Relaxed structures from a DFT study of one CO molecule in porous organosilicate glass (SiCOH) with two methyl groups to three Si (modelled as Si27C18O45H54)

They can include metastable forms, forms that only their symmetry keeps from distorting, and reference structures, such as a clean host or a free molecule. Many lattices were held, and may come from another functional. Learned potentials proposed many of the starting structures, and made any amorphous part.

A cell of the film with one added CO (19 C, 54 H, 46 O and 27 Si atoms), relaxed in r2SCAN+rVV10:
146
Lattice="12.8993 0.5674 -0.1927 0.5635 13.8189 0.6323 -0.2116 0.6282 13.1266" pbc="T T T"
H 8.155 2.701 0.022
O 0.846 2.91 0.459
H 3.925 0.469 0.632
O 10.191 6.699 0.573
C 7.615 2.084 0.748
O 1.079 12.307 0.824
Si 8.169 14.151 0.833
H 6.608 2.492 0.871
O 7.045 10.666 1.027
O 9.643 13.488 1.046
O 1.993 6.101 1.243
O 0.798 0.625 1.74
H 8.137 2.174 1.706
O 11.015 11.335 1.654
O 7.088 13.26 1.665
H 4.324 11.795 1.807
Si 0.514 2.202 1.865
O 12.434 6.672 1.968
O 11.867 3.07 2.076
Si 10.808 6.643 2.079
Si 10.647 12.849 2.135
Si 6.74 11.752 2.194
O 12.003 13.713 2.204
H 0.986 8.843 2.299
Si 0.719 12.951 2.273
Si 1.081 6.424 2.552
O 10.397 5.201 2.736
C 4.974 11.664 2.679
H 10.529 8.984 2.779
O 1.469 2.82 3.025
H 9.06 8.046 3.078
C 10.154 8.012 3.112
C 1.283 8.162 3.104
H 4.746 10.691 3.127
Si 11.197 3.921 3.295
H 2.32 8.378 3.378
O 7.723 11.408 3.448
H 2.394 11.581 3.429
H 4.735 12.441 3.413
H 0.765 10.933 3.636
C 1.352 11.857 3.603
O 9.964 12.821 3.596
H 7.216 2.824 3.669
O 1.539 5.395 3.732
H 0.653 8.37 3.975
H 5.61 2.217 4.113
O 10.174 2.987 4.115
Si 1.139 3.904 4.201
H 10.453 7.87 4.157
O 12.425 4.392 4.271
C 6.605 2.462 4.5
Si 8.69 12.245 4.454
H 12.572 1.175 4.606
H 1.28 12.337 4.582
H 11.858 13.816 4.864
O 7.83 13.506 5.015
H 2.37 0.514 5.116
H 6.492 3.288 5.21
Si 7.378 1.008 5.323
Si 10.376 1.953 5.372
H 9.847 10.311 5.411
O 1.946 3.539 5.536
C 12.226 14.515 5.619
O 8.95 1.253 5.651
H 3.892 1.062 5.841
C 9.312 11.178 5.811
C 2.835 0.862 6.045
H 8.491 10.817 6.437
H 10.001 11.741 6.449
H 12.51 13.954 6.515
O 6.642 0.703 6.74
Si 1.994 2.368 6.68
O 10.764 2.822 6.686
H 12.244 5.52 6.792
O 0.467 2.012 7.101
H 3.35 13.87 7.41
Si 12.042 3.224 7.601
C 12.174 5.051 7.778
H 8.008 3.31 7.905
O 2.751 3.01 7.963
Si 6.579 1.323 8.24
H 11.297 5.464 8.287
O 5.173 2.112 8.403
H 11.982 12.428 8.471
H 8.94 1.964 8.56
C 7.971 2.47 8.607
H 0.16 4.758 8.553
O 11.818 2.49 9.039
Si 3.816 2.631 9.124
H 10.343 12.39 9.157
C 11.369 12.732 9.326
O 3.356 11.665 9.431
H 11.367 13.827 9.366
H 4.491 4.95 9.522
H 7.848 2.876 9.618
O 7.17 13.877 9.897
O 3.198 1.415 10.018
C 4.15 4.121 10.151
H 9.506 5.859 10.242
C 3.648 10.945 10.26
Si 12.037 2.669 10.63
H 3.247 4.445 10.678
O 12.286 10.409 10.741
H 4.929 3.925 10.896
H 8.459 7.099 10.945
Si 12.05 12.026 10.873
O -0.025 3.492 11.044
H 3.611 7.342 11.119
H 7.381 9.113 11.135
H 9.777 3.471 11.172
C 9.136 6.275 11.184
O 0.054 0.901 11.396
H 9.908 1.713 11.353
Si 6.925 13.517 11.443
C 10.427 2.664 11.52
O 11.308 8.077 11.512
O 0.581 12.133 11.452
H 8.554 5.502 11.695
O 7.587 12.079 11.736
O 5.347 13.44 11.787
Si 12.3 9.289 11.915
H 5.834 9.49 11.898
O 1.233 5.58 12.037
Si 4.019 14.358 11.998
C 6.901 9.343 12.091
O 11.018 12.252 12.133
Si 10.523 6.846 12.243
C 3.557 7.22 12.205
O 2.807 13.294 12.192
Si 0.132 4.44 12.342
O 0.894 8.185 12.354
Si 1.21 13.275 12.404
O 7.604 14.674 12.371
O 11.593 5.648 12.506
H 4.214 6.392 12.489
H 10.567 2.778 12.601
H 4.47 2.313 12.723
H 3.941 8.134 12.666
C 3.602 1.653 12.823
Si 1.839 6.919 12.756
H 7.022 8.482 12.755
Si 7.634 10.858 12.811
H 2.712 2.286 12.903
O 9.197 10.606 13.179
O 11.755 10.008 13.282
Si 10.673 11.223 13.347

A cell of the film with one added CO (19 C, 54 H, 46 O and 27 Si atoms), relaxed in r2SCAN+rVV10:
146
Lattice="12.8993 0.5674 -0.1927 0.5635 13.8189 0.6323 -0.2116 0.6282 13.1266" pbc="T T T"
H 8.212 2.722 0.048
Si 7.62 0.362 0.204
O 0.842 2.91 0.461
H 3.862 0.435 0.625
O 10.169 6.665 0.576
C 7.647 2.111 0.758
O 1.119 12.294 0.808
H 6.643 2.533 0.861
O 7.022 10.706 1.019
O 9.648 13.496 1.05
O 1.978 6.092 1.241
O 0.819 0.611 1.727
H 8.148 2.189 1.729
O 10.997 11.328 1.669
O 7.087 13.3 1.657
H 4.318 11.829 1.835
Si 0.522 2.185 1.862
O 12.417 6.638 1.96
O 11.871 3.036 2.075
Si 10.792 6.605 2.079
Si 10.655 12.853 2.134
Si 6.74 11.794 2.19
O 12.025 13.697 2.177
H 0.937 8.827 2.302
Si 0.742 12.936 2.253
Si 1.061 6.408 2.547
O 10.385 5.158 2.729
C 4.98 11.709 2.7
H 10.518 8.941 2.793
O 1.472 2.805 3.026
H 9.046 8.005 3.082
C 10.139 7.968 3.12
C 1.245 8.146 3.102
H 4.762 10.739 3.159
Si 11.196 3.885 3.292
H 2.281 8.372 3.372
O 7.739 11.445 3.432
H 2.407 11.56 3.419
H 4.747 12.491 3.43
H 0.774 10.918 3.614
C 1.364 11.839 3.586
O 9.983 12.849 3.602
H 7.326 2.89 3.728
O 1.526 5.382 3.727
H 0.618 8.343 3.978
H 5.695 2.311 4.116
O 10.182 2.943 4.113
Si 1.135 3.89 4.198
H 10.435 7.819 4.165
O 12.42 4.37 4.265
Si 8.695 12.282 4.447
C 6.686 2.52 4.533
H 12.604 1.154 4.62
H 1.287 12.318 4.566
H 11.894 13.792 4.873
O 7.828 13.548 4.992
H 2.392 0.525 5.097
Si 7.406 1.026 5.331
H 6.575 3.329 5.263
Si 10.401 1.923 5.379
H 9.843 10.357 5.441
O 1.941 3.54 5.536
C 12.259 14.491 5.629
O 8.984 1.211 5.673
H 3.915 1.086 5.812
C 9.296 11.225 5.821
C 2.862 0.874 6.023
H 8.466 10.866 6.436
H 9.97 11.799 6.466
H 12.541 13.93 6.526
O 6.652 0.715 6.738
Si 2.009 2.364 6.674
O 10.786 2.811 6.68
H 12.271 5.505 6.796
O 0.487 1.99 7.102
H 3.394 13.88 7.387
Si 12.063 3.206 7.6
C 12.201 5.032 7.781
H 8.016 3.328 7.876
O 2.76 3.011 7.957
Si 6.591 1.345 8.236
H 11.325 5.446 8.293
O 5.185 2.133 8.398
H 11.912 12.407 8.477
H 8.951 1.999 8.561
C 7.979 2.5 8.592
H 0.188 4.733 8.555
O 11.832 2.469 9.034
Si 3.823 2.634 9.121
C 4.599 11.94 9.128
H 10.287 12.37 9.193
C 11.316 12.714 9.342
H 11.312 13.809 9.376
H 4.482 4.954 9.539
O 5.15 11.013 9.486
H 7.846 2.923 9.595
O 7.185 13.904 9.901
O 3.214 1.408 10.006
C 4.141 4.119 10.159
H 9.484 5.867 10.228
Si 12.053 2.647 10.626
H 3.23 4.435 10.68
O 12.251 10.397 10.752
H 4.913 3.923 10.91
Si 12.02 12.015 10.882
O -0.022 3.477 11.044
H 8.433 7.089 10.958
H 3.583 7.351 11.114
H 7.337 9.158 11.12
H 9.791 3.438 11.165
C 9.115 6.264 11.179
H 9.925 1.679 11.342
O 0.086 0.89 11.388
O 0.554 12.123 11.442
C 10.442 2.631 11.514
O 11.287 8.061 11.523
Si 6.949 13.548 11.45
O 7.058 0.894 11.739
H 8.539 5.479 11.678
O 7.622 12.116 11.746
O 5.372 13.453 11.794
Si 12.273 9.277 11.925
H 5.802 9.542 11.901
O 1.21 5.579 12.033
Si 4.018 14.338 11.978
C 6.868 9.385 12.083
O 2.819 13.249 12.13
Si 10.502 6.824 12.243
C 3.535 7.218 12.198
O 11.001 12.243 12.152
Si 0.12 4.43 12.34
O 0.871 8.182 12.361
Si 1.225 13.252 12.378
O 11.573 5.624 12.495
H 4.19 6.385 12.468
H 10.578 2.741 12.596
H 4.416 2.291 12.74
H 3.926 8.124 12.67
H 6.988 8.52 12.742
C 3.552 1.622 12.817
Si 1.818 6.915 12.755
Si 7.622 10.886 12.813
H 2.654 2.245 12.883
O 9.175 10.599 13.2
O 11.729 9.992 13.295
Si 10.653 11.213 13.364

A cell of the film with one added CO (19 C, 54 H, 46 O and 27 Si atoms), relaxed in r2SCAN+rVV10:
146
Lattice="12.8993 0.5674 -0.1927 0.5635 13.8189 0.6323 -0.2116 0.6282 13.1266" pbc="T T T"
H 8.212 2.713 0.052
Si 7.627 0.352 0.218
O 0.84 2.93 0.477
H 3.872 0.453 0.63
O 10.164 6.673 0.555
C 7.653 2.103 0.769
O 1.121 12.296 0.825
H 6.649 2.522 0.876
O 7.017 10.697 1.023
O 9.657 13.49 1.057
O 1.973 6.098 1.232
O 0.818 0.626 1.731
H 8.161 2.187 1.736
O 11.024 11.329 1.661
O 7.104 13.287 1.684
Si 0.517 2.199 1.874
O 12.412 6.644 1.946
H 4.331 11.832 1.875
O 11.865 3.047 2.087
Si 10.785 6.62 2.059
Si 10.669 12.847 2.137
Si 6.755 11.777 2.206
O 12.03 13.703 2.19
H 0.937 8.837 2.273
Si 0.747 12.947 2.267
Si 1.054 6.419 2.535
O 10.374 5.175 2.714
H 10.481 8.964 2.726
C 5 11.7 2.733
O 1.462 2.816 3.043
H 9.046 8.002 3.103
C 10.14 7.991 3.093
C 1.234 8.16 3.082
H 4.778 10.73 3.188
Si 11.189 3.912 3.291
H 2.266 8.386 3.364
O 7.766 11.41 3.432
H 2.425 11.609 3.457
H 4.78 12.48 3.47
H 0.804 10.932 3.633
C 1.375 11.865 3.609
O 10 12.828 3.606
H 7.228 2.814 3.692
O 1.521 5.4 3.721
H 0.595 8.365 3.947
H 5.637 2.108 4.027
O 10.169 2.985 4.123
H 10.483 7.875 4.126
Si 1.125 3.913 4.205
O 12.408 4.404 4.265
C 6.588 2.408 4.48
Si 8.732 12.226 4.456
H 12.584 1.187 4.65
H 1.275 12.346 4.585
H 11.871 13.838 4.872
H 2.383 0.567 5.09
O 7.87 13.467 5.053
H 6.386 3.218 5.188
Si 7.389 0.989 5.336
Si 10.378 1.962 5.389
H 9.922 10.284 5.356
O 1.925 3.568 5.549
C 12.231 14.525 5.641
O 8.954 1.265 5.674
H 3.897 1.103 5.841
O 9.551 5.917 5.833
C 9.363 11.124 5.78
C 8.687 5.188 5.948
C 2.839 0.898 6.03
H 8.542 10.721 6.381
H 10.032 11.677 6.449
H 12.498 13.951 6.534
Si 1.991 2.391 6.686
O 10.769 2.851 6.69
O 6.652 0.696 6.754
H 12.282 5.544 6.853
O 0.47 2.022 7.116
H 3.348 13.891 7.38
Si 12.046 3.232 7.619
C 12.194 5.054 7.827
H 7.989 3.335 7.905
O 2.752 3.026 7.97
Si 6.584 1.34 8.244
H 11.316 5.47 8.334
O 5.175 2.129 8.385
H 11.945 12.422 8.474
H 8.941 2.002 8.562
C 7.967 2.497 8.609
H 0.175 4.735 8.62
O 11.81 2.478 9.045
Si 3.824 2.638 9.123
H 10.313 12.383 9.174
C 11.341 12.726 9.334
H 11.337 13.82 9.374
H 4.494 4.955 9.534
H 7.838 2.9 9.62
O 7.173 13.908 9.918
O 3.217 1.412 10.009
C 4.159 4.121 10.16
H 9.497 5.851 10.214
Si 12.036 2.648 10.637
H 3.257 4.438 10.693
O 12.254 10.398 10.737
H 4.942 3.922 10.899
H 8.448 7.091 10.914
Si 12.028 12.017 10.877
O -0.018 3.465 11.057
H 3.592 7.344 11.111
H 7.379 9.154 11.128
H 9.781 3.46 11.181
C 9.12 6.264 11.155
O 0.051 0.878 11.398
H 9.901 1.7 11.351
C 10.426 2.647 11.526
O 11.289 8.062 11.504
O 0.561 12.113 11.46
Si 6.938 13.544 11.463
H 8.532 5.49 11.657
O 7.615 12.111 11.752
O 5.364 13.453 11.813
Si 12.275 9.277 11.908
H 5.822 9.54 11.87
O 1.21 5.578 12.024
Si 4.017 14.347 11.988
C 6.884 9.381 12.078
O 10.998 12.24 12.139
O 2.809 13.272 12.146
Si 10.502 6.828 12.225
C 3.538 7.214 12.195
Si 0.12 4.432 12.342
O 0.874 8.181 12.343
Si 1.218 13.253 12.394
O 7.617 14.702 12.39
O 11.571 5.628 12.486
H 4.19 6.381 12.473
H 10.563 2.753 12.609
H 4.426 2.306 12.739
Si 1.817 6.915 12.744
H 3.927 8.121 12.667
H 6.985 8.514 12.737
C 3.56 1.64 12.821
Si 7.624 10.884 12.82
H 2.664 2.265 12.89
O 9.177 10.606 13.211
O 11.731 9.99 13.279
Si 10.66 11.214 13.357

A cell of the film with one added CO (19 C, 54 H, 46 O and 27 Si atoms), relaxed in r2SCAN+rVV10:
146
Lattice="12.8993 0.5674 -0.1927 0.5635 13.8189 0.6323 -0.2116 0.6282 13.1266" pbc="T T T"
Si 7.626 0.361 0.22
O 0.85 2.922 0.456
H 3.875 0.419 0.623
O 10.159 6.677 0.572
C 7.644 2.126 0.727
H 6.636 2.536 0.847
O 1.11 12.324 0.816
O 7 10.725 1.014
O 9.661 13.514 1.07
O 1.965 6.111 1.25
O 0.83 0.637 1.744
H 8.178 2.247 1.675
O 11.026 11.352 1.675
O 7.111 13.306 1.708
C 4.291 4.053 1.772
Si 0.528 2.211 1.863
H 4.336 11.853 1.916
O 12.402 6.677 1.965
O 11.878 3.062 2.074
Si 10.777 6.625 2.078
Si 10.672 12.87 2.15
Si 6.762 11.791 2.215
O 12.034 13.726 2.202
H 0.94 8.859 2.302
Si 0.749 12.964 2.266
Si 1.046 6.439 2.554
O 10.384 5.175 2.73
O 4.42 4.427 2.836
H 10.475 8.959 2.784
C 5.014 11.716 2.765
O 1.478 2.846 3.022
H 9.013 8.009 3.075
C 10.106 7.983 3.114
C 1.242 8.177 3.103
H 4.796 10.745 3.219
Si 11.196 3.903 3.292
H 2.278 8.396 3.376
O 7.789 11.4 3.421
H 2.429 11.606 3.435
H 4.804 12.494 3.507
H 7.21 2.725 3.621
H 0.805 10.932 3.605
C 1.379 11.864 3.593
O 10.001 12.848 3.618
O 1.505 5.417 3.739
H 5.629 2.034 4.021
H 0.614 8.379 3.977
O 10.181 2.958 4.107
Si 1.13 3.919 4.204
H 10.401 7.84 4.159
O 12.417 4.385 4.27
C 6.589 2.354 4.441
Si 8.747 12.206 4.46
H 12.587 1.161 4.63
H 1.282 12.332 4.576
H 11.88 13.797 4.884
H 2.392 0.561 5.086
H 6.391 3.194 5.114
O 7.867 13.418 5.089
Si 7.394 0.963 5.336
H 9.963 10.261 5.322
Si 10.384 1.938 5.375
O 1.942 3.564 5.539
C 12.24 14.5 5.638
O 8.959 1.244 5.661
H 3.908 1.099 5.834
C 9.399 11.089 5.761
C 2.849 0.894 6.024
H 8.587 10.67 6.363
H 10.066 11.64 6.432
H 12.518 13.945 6.539
Si 2.002 2.389 6.678
O 10.773 2.821 6.679
O 6.651 0.713 6.758
H 12.236 5.527 6.791
O 0.478 2.023 7.101
H 3.359 13.888 7.376
Si 12.047 3.228 7.598
C 12.163 5.055 7.776
H 8 3.348 7.891
O 2.762 3.022 7.963
Si 6.594 1.353 8.25
H 11.278 5.458 8.279
O 5.186 2.14 8.409
H 11.914 12.421 8.481
H 8.954 2.021 8.554
C 7.978 2.514 8.6
H 0.142 4.77 8.558
O 11.825 2.491 9.034
Si 3.822 2.639 9.13
H 10.284 12.384 9.187
C 11.312 12.729 9.341
H 11.307 13.824 9.374
H 7.852 2.928 9.607
H 4.477 4.958 9.561
O 7.195 13.915 9.916
O 3.211 1.407 10.005
C 4.132 4.12 10.176
H 9.502 5.848 10.235
Si 12.05 2.669 10.625
H 3.218 4.433 10.692
O 12.247 10.415 10.755
H 4.899 3.923 10.933
H 8.449 7.087 10.931
Si 12.01 12.033 10.885
O -0.027 3.5 11.041
H 3.569 7.43 11.132
H 9.788 3.457 11.172
C 9.126 6.265 11.174
H 7.387 9.132 11.162
H 9.924 1.698 11.346
O 0.083 0.913 11.386
C 10.441 2.65 11.517
O 11.284 8.077 11.525
O 0.539 12.145 11.454
Si 6.941 13.534 11.454
H 8.541 5.491 11.682
O 7.612 12.096 11.735
O 5.364 13.443 11.789
Si 12.269 9.295 11.928
H 5.829 9.514 11.901
O 1.213 5.598 12.035
Si 4.018 14.336 11.979
C 6.893 9.369 12.109
O 2.809 13.261 12.138
Si 10.504 6.837 12.243
C 3.532 7.243 12.209
O 10.985 12.256 12.152
Si 0.124 4.447 12.34
H 4.176 6.387 12.428
O 0.867 8.2 12.366
Si 1.217 13.274 12.385
O 7.614 14.683 12.396
O 11.581 5.644 12.507
H 10.579 2.76 12.599
H 4.444 2.273 12.749
H 3.938 8.12 12.722
C 3.572 1.616 12.82
Si 1.814 6.934 12.761
H 7.004 8.512 12.78
Si 7.62 10.89 12.827
H 2.686 2.255 12.897
H 7.961 3.349 13.103
O 9.17 10.626 13.239
O 11.725 10.009 13.297
Si 10.653 11.233 13.374

A cell of the film with one added CO (19 C, 54 H, 46 O and 27 Si atoms), relaxed in r2SCAN+rVV10:
146
Lattice="12.8993 0.5674 -0.1927 0.5635 13.8189 0.6323 -0.2116 0.6282 13.1266" pbc="T T T"
H 8.154 2.739 0.019
Si 7.601 0.372 0.196
O 0.843 2.906 0.444
H 3.876 0.455 0.618
O 10.19 6.697 0.593
C 7.612 2.124 0.744
O 1.086 12.308 0.797
H 6.604 2.532 0.864
O 7.022 10.709 1.002
O 9.638 13.525 1.039
O 1.991 6.099 1.262
O 0.808 0.618 1.724
H 8.131 2.215 1.704
O 10.977 11.351 1.664
O 7.082 13.3 1.658
Si 0.519 2.194 1.849
H 4.313 11.825 1.823
O 12.434 6.666 1.989
O 11.871 3.057 2.066
Si 10.808 6.632 2.098
Si 10.636 12.876 2.128
Si 6.736 11.79 2.18
Si 0.722 12.947 2.247
O 12.008 13.716 2.182
H 0.976 8.837 2.341
Si 1.082 6.417 2.573
O 10.4 5.183 2.743
C 4.975 11.7 2.687
H 10.522 8.969 2.798
O 1.476 2.814 3.006
H 9.058 8.026 3.105
C 10.152 7.996 3.136
C 1.287 8.15 3.136
H 4.758 10.728 3.141
Si 11.203 3.9 3.291
H 2.327 8.368 3.395
O 7.733 11.434 3.421
H 2.387 11.555 3.396
H 4.742 12.478 3.421
H 0.75 10.928 3.609
C 1.348 11.844 3.574
O 9.955 12.872 3.592
H 7.252 2.85 3.669
O 1.545 5.381 3.746
H 0.67 8.349 4.019
H 5.638 2.248 4.087
O 10.185 2.958 4.106
Si 1.144 3.883 4.193
H 10.455 7.857 4.179
O 12.432 4.366 4.267
Si 8.684 12.272 4.441
C 6.629 2.486 4.49
H 12.581 1.151 4.607
H 1.285 12.323 4.554
H 11.873 13.787 4.862
O 7.804 13.515 5.012
H 2.377 0.481 5.154
H 6.508 3.308 5.203
Si 7.377 1.021 5.314
Si 10.382 1.924 5.364
H 9.875 10.351 5.386
O 1.959 3.506 5.521
O 8.955 1.226 5.638
C 12.236 14.488 5.617
C 9.314 11.2 5.789
H 3.897 1.036 5.88
C 2.839 0.842 6.08
H 8.495 10.811 6.4
H 9.982 11.771 6.443
H 12.518 13.929 6.515
O 6.635 0.741 6.733
Si 1.994 2.358 6.686
O 10.762 2.792 6.679
O 3.748 6.036 6.749
H 12.233 5.512 6.775
C 2.629 6.188 6.872
O 0.465 2.013 7.103
H 3.347 13.859 7.457
Si 12.032 3.217 7.595
C 12.126 5.046 7.759
H 7.976 3.374 7.879
O 2.745 3.03 7.957
Si 6.581 1.371 8.23
H 11.216 5.442 8.222
O 5.172 2.155 8.398
H 8.94 2.047 8.528
H 11.895 12.382 8.464
C 7.962 2.534 8.582
H 0.076 4.78 8.571
O 11.818 2.489 9.037
Si 3.811 2.656 9.122
H 10.273 12.338 9.189
C 11.299 12.696 9.327
H 11.282 13.792 9.343
H 4.479 4.973 9.528
H 7.839 2.939 9.593
O 7.184 13.929 9.892
O 3.2 1.428 10.002
C 4.123 4.147 10.153
H 9.501 5.887 10.249
Si 12.041 2.683 10.626
H 3.208 4.473 10.659
O 12.28 10.418 10.766
H 4.885 3.954 10.916
Si 12.02 12.033 10.875
O -0.034 3.516 11.031
H 8.452 7.118 10.966
H 3.598 7.37 11.138
H 7.362 9.171 11.1
H 9.778 3.475 11.161
C 9.13 6.293 11.196
H 9.915 1.718 11.349
O 0.075 0.933 11.4
O 0.54 12.175 11.418
Si 6.933 13.559 11.434
C 10.43 2.671 11.515
O 11.305 8.085 11.534
O 7.034 0.902 11.734
H 8.549 5.513 11.698
O 7.614 12.13 11.73
H 5.811 9.571 11.845
O 5.356 13.46 11.773
Si 12.29 9.301 11.941
O 1.224 5.596 12.048
Si 4.012 14.355 11.974
C 6.872 9.403 12.051
O 11.002 12.261 12.146
O 2.803 13.283 12.142
C 3.548 7.231 12.222
Si 0.125 4.45 12.339
Si 10.517 6.853 12.259
O 0.885 8.2 12.39
Si 1.208 13.288 12.376
O 11.587 5.652 12.514
H 4.199 6.394 12.489
H 10.566 2.789 12.596
H 4.445 2.298 12.728
H 3.942 8.133 12.7
H 6.966 8.535 12.71
C 3.571 1.642 12.809
Si 1.83 6.929 12.776
Si 7.623 10.899 12.795
H 2.682 2.278 12.877
O 9.176 10.611 13.18
O 11.735 10.019 13.305
Si 10.65 11.233 13.359

A cell of the film with one added CO (19 C, 54 H, 46 O and 27 Si atoms), relaxed in r2SCAN+rVV10:
146
Lattice="12.8993 0.5674 -0.1927 0.5635 13.8189 0.6323 -0.2116 0.6282 13.1266" pbc="T T T"
H 8.173 2.748 0.039
Si 7.598 0.386 0.207
O 0.835 2.913 0.439
H 3.848 0.458 0.619
O 10.176 6.694 0.596
C 7.619 2.136 0.759
O 1.079 12.304 0.789
H 6.614 2.552 0.87
O 7.018 10.724 1.011
O 9.632 13.53 1.044
O 1.973 6.088 1.252
O 0.806 0.617 1.707
H 8.13 2.223 1.723
O 10.969 11.353 1.667
O 7.077 13.315 1.67
Si 0.514 2.191 1.84
H 4.311 11.829 1.825
O 12.421 6.661 1.993
O 11.866 3.052 2.057
Si 10.795 6.625 2.1
Si 10.633 12.879 2.13
Si 6.731 11.804 2.189
Si 0.719 12.945 2.239
O 12.005 13.718 2.179
H 0.974 8.829 2.337
Si 1.071 6.409 2.568
O 10.388 5.172 2.738
C 4.97 11.713 2.692
H 10.503 8.959 2.801
O 1.471 2.806 3.001
H 9.043 8.012 3.112
C 10.136 7.985 3.141
C 1.286 8.141 3.13
H 4.754 10.743 3.152
Si 11.195 3.89 3.284
H 2.329 8.353 3.384
O 7.728 11.447 3.429
H 2.385 11.558 3.391
H 4.731 12.496 3.42
H 0.748 10.93 3.606
C 1.346 11.846 3.568
O 9.956 12.878 3.596
H 7.257 2.861 3.688
O 1.537 5.371 3.739
H 0.676 8.343 4.017
H 5.644 2.26 4.11
O 10.18 2.944 4.098
Si 1.137 3.874 4.188
H 10.443 7.849 4.183
O 12.424 4.358 4.259
Si 8.687 12.279 4.447
C 6.636 2.495 4.51
H 1.283 12.329 4.546
H 12.587 1.145 4.626
H 11.874 13.789 4.873
O 7.813 13.524 5.023
H 2.396 0.474 5.151
H 6.519 3.316 5.226
Si 7.384 1.026 5.33
Si 10.386 1.929 5.37
H 9.881 10.353 5.375
O 1.948 3.497 5.517
C 12.237 14.487 5.631
O 8.961 1.233 5.66
C 9.319 11.197 5.787
H 3.911 1.041 5.878
C 2.854 0.839 6.077
H 8.501 10.801 6.395
H 9.986 11.763 6.446
H 12.512 13.927 6.53
O 3.997 5.852 6.641
O 6.639 0.74 6.745
Si 1.997 2.348 6.683
O 10.774 2.818 6.668
H 12.296 5.505 6.773
C 2.912 6.165 6.762
O 0.472 1.988 7.103
H 3.367 13.857 7.455
Si 12.047 3.216 7.591
C 12.194 5.041 7.758
H 7.977 3.383 7.887
O 2.742 3.029 7.953
Si 6.58 1.379 8.238
H 11.307 5.466 8.241
O 5.173 2.168 8.394
H 8.941 2.053 8.532
H 11.871 12.38 8.465
C 7.964 2.541 8.588
H 0.167 4.743 8.554
O 11.809 2.49 9.03
Si 3.808 2.659 9.119
H 10.253 12.336 9.196
C 11.278 12.695 9.329
H 11.26 13.79 9.345
H 4.474 4.976 9.539
H 7.842 2.945 9.6
O 7.175 13.944 9.907
O 3.203 1.427 9.998
C 4.115 4.146 10.156
H 9.476 5.893 10.252
Si 12.029 2.68 10.62
H 3.198 4.47 10.661
O 12.263 10.417 10.766
H 4.873 3.948 10.921
Si 12.006 12.033 10.875
O -0.05 3.514 11.028
H 8.432 7.123 10.976
H 3.579 7.371 11.13
H 7.344 9.193 11.101
H 9.766 3.471 11.158
C 9.11 6.296 11.201
H 9.901 1.714 11.339
O 0.064 0.931 11.394
O 0.529 12.174 11.41
Si 6.928 13.573 11.448
C 10.418 2.666 11.508
O 11.287 8.087 11.538
O 7.024 0.919 11.747
H 8.53 5.516 11.704
O 7.616 12.147 11.742
O 5.351 13.464 11.787
Si 12.275 9.301 11.942
H 5.796 9.594 11.851
O 1.205 5.599 12.032
Si 4.004 14.357 11.974
C 6.857 9.422 12.053
O 2.793 13.284 12.133
C 3.531 7.23 12.214
O 10.994 12.263 12.15
Si 0.11 4.452 12.332
Si 10.501 6.853 12.26
O 0.87 8.2 12.387
Si 1.199 13.286 12.368
O 11.571 5.651 12.511
H 4.183 6.391 12.478
H 10.554 2.78 12.59
H 4.428 2.299 12.735
H 3.926 8.13 12.693
H 6.949 8.55 12.709
C 3.553 1.646 12.809
Si 1.813 6.927 12.767
Si 7.616 10.912 12.802
H 2.665 2.284 12.87
O 9.168 10.614 13.185
O 11.725 10.02 13.308
Si 10.642 11.235 13.363
